Relaxed surfaces of Zr2NbC2 (C2/m)

Miller indices refer to the conventional cell with roughly a = 10.4 Å, b = 4.8 Å, c = 6.5 Å, beta = 111.6°. A slab's termination, or an adsorbate's site, needn't be the most stable one. Unless it was free, the lattice is the bulk crystal's, which may come from another functional.

A (010) slab (20 C, 10 Nb and 20 Zr atoms), relaxed in r2SCAN:
50
Lattice="6.4566 0 0 -2.5407 9.6603 0 0 0 24.5243" pbc="T T F"
C 0.111 1.629 7.489
C 0.282 4.832 7.471
C 3.634 4.828 7.471
C 3.805 8.031 7.489
Zr 4.914 0.125 7.618
Zr 1.866 3.213 7.611
Nb 5.243 3.366 7.63
Nb -1.327 6.294 7.63
Zr 2.05 6.447 7.611
Zr -0.999 9.535 7.618
Nb 3.199 1.481 9.83
Nb 0.717 8.179 9.83
C 4.809 0.027 9.9
Zr 0.089 1.628 9.921
C 1.859 3.202 9.877
Zr 3.538 4.712 9.897
Zr 0.378 4.948 9.897
C 2.057 6.458 9.877
Zr 3.826 8.032 9.921
C -0.893 9.633 9.9
Zr 4.89 0.13 12.262
C 0.089 1.635 12.262
Zr 1.876 3.209 12.262
Nb 5.206 3.361 12.262
C 0.302 4.844 12.262
C 3.614 4.816 12.262
Nb -1.29 6.299 12.262
Zr 2.04 6.451 12.262
C 3.827 8.026 12.262
Zr -0.974 9.53 12.262
C 4.809 0.027 14.625
Zr 0.089 1.628 14.603
C 1.859 3.202 14.647
Zr 3.538 4.712 14.627
Zr 0.378 4.948 14.627
C 2.057 6.458 14.647
Zr 3.826 8.032 14.603
C -0.893 9.633 14.625
Nb 3.199 1.481 14.695
Nb 0.717 8.179 14.695
Zr 4.914 0.125 16.907
Zr 1.866 3.213 16.913
Nb 5.243 3.366 16.894
Nb -1.327 6.294 16.894
Zr 2.05 6.447 16.913
Zr -0.999 9.535 16.907
C 0.111 1.629 17.036
C 3.805 8.031 17.036
C 0.282 4.832 17.053
C 3.634 4.828 17.053

A (20-1) slab (12 C, 6 Nb and 12 Zr atoms), relaxed in r2SCAN:
30
Lattice="4.7621 0 0 2.3811 6.6006 0 0 0 27.0841" pbc="T T F"
Zr 4.762 1.045 7.56
C 2.381 5.443 7.556
C 2.381 1.146 7.659
Zr 4.762 5.483 7.763
Nb 2.381 3.29 7.934
Nb 2.381 1.097 9.86
C 2.381 3.252 10.011
Zr 2.381 5.549 10.045
C 4.762 5.524 9.984
Zr 4.762 3.249 10.114
Zr 4.762 5.561 12.23
Zr 2.381 3.28 12.36
C 4.762 3.259 12.365
C 2.381 5.537 12.402
Nb 4.762 1.099 12.547
Nb 2.381 5.502 14.537
C 4.762 1.064 14.682
C 2.381 3.342 14.719
Zr 4.762 3.321 14.724
Zr 2.381 1.04 14.854
Zr 4.762 1.052 17.039
Zr 2.381 3.352 16.971
C 2.381 1.077 17.1
C 4.762 3.349 17.073
Nb 4.762 5.504 17.225
Nb 4.762 3.31 19.15
Zr 2.381 1.118 19.321
C 4.762 5.455 19.425
C 4.762 1.158 19.528
Zr 2.381 5.555 19.524

A (001) slab (12 C, 6 Nb and 12 Zr atoms), relaxed in r2SCAN:
30
Lattice="4.7621 0 0 -2.3811 5.2119 0 0 0 31.7867" pbc="T T F"
Nb 2.381 2.469 7.639
C 2.381 0.672 8.35
Zr 0 0.621 8.49
C 2.381 3.687 9.285
Zr 0 3.701 9.42
C 0 1.566 10.445
Zr 2.381 1.585 10.557
Zr 2.381 4.769 11.424
C 0 4.63 11.466
Nb 0 2.667 12.321
Nb 2.381 0.146 13.491
C 0 3.401 14.35
Zr 2.381 3.239 14.384
Zr 0 1.246 15.358
C 2.381 1.236 15.373
Zr 0 4.327 16.429
C 2.381 4.336 16.413
C 0 2.171 17.437
Zr 2.381 2.334 17.403
Nb 0 0.215 18.295
Nb 0 2.906 19.466
C 0 0.943 20.321
Zr 2.381 0.804 20.362
Zr 2.381 3.988 21.229
C 0 4.007 21.342
Zr 0 1.871 22.367
C 2.381 1.886 22.502
Zr 0 4.952 23.296
C 2.381 4.901 23.436
Nb 2.381 3.104 24.148

A (101) slab (20 C, 10 Nb and 20 Zr atoms), relaxed in r2SCAN:
50
Lattice="4.7621 0 0 0 14.1743 0 0 0 23.9319" pbc="T T F"
C 2.381 1.276 7.462
C 0 8.208 7.537
Zr 0 1.007 7.574
C 2.381 10.632 7.609
Zr 2.381 12.916 7.632
C 0 12.986 7.565
Nb 2.381 3.285 7.667
Nb 0 6.176 7.681
Zr 2.381 8.469 7.78
Zr 0 10.632 7.824
Zr 0 3.533 9.724
C 2.381 3.51 9.672
Zr 2.381 5.792 9.703
C 0 5.948 9.687
C 0 1.156 9.776
Nb 0 8.132 9.802
Nb 2.381 10.775 9.837
C 2.381 12.946 9.833
Zr 2.381 1.133 9.868
Zr 0 13.105 9.9
Nb 0 1.383 11.935
C 0 8.274 11.942
Zr 0 10.518 11.924
C 0 3.53 11.978
Zr 2.381 3.657 12.008
Zr 0 5.908 11.975
C 2.381 5.9 11.99
Zr 2.381 8.267 11.957
C 2.381 10.644 11.954
Nb 2.381 12.792 11.997
Zr 2.381 1.069 14.032
C 0 1.228 14.099
Nb 0 3.399 14.095
Nb 2.381 6.042 14.13
Zr 0 13.041 14.063
C 2.381 8.227 14.245
Zr 0 8.382 14.229
Zr 2.381 10.642 14.208
C 2.381 13.018 14.156
C 0 10.664 14.26
Zr 2.381 3.543 16.108
Zr 0 5.705 16.152
Zr 0 1.258 16.3
C 0 3.542 16.323
Nb 2.381 7.999 16.251
Nb 0 10.89 16.265
C 2.381 1.188 16.367
C 2.381 5.966 16.395
Zr 2.381 13.168 16.358
C 0 12.899 16.47
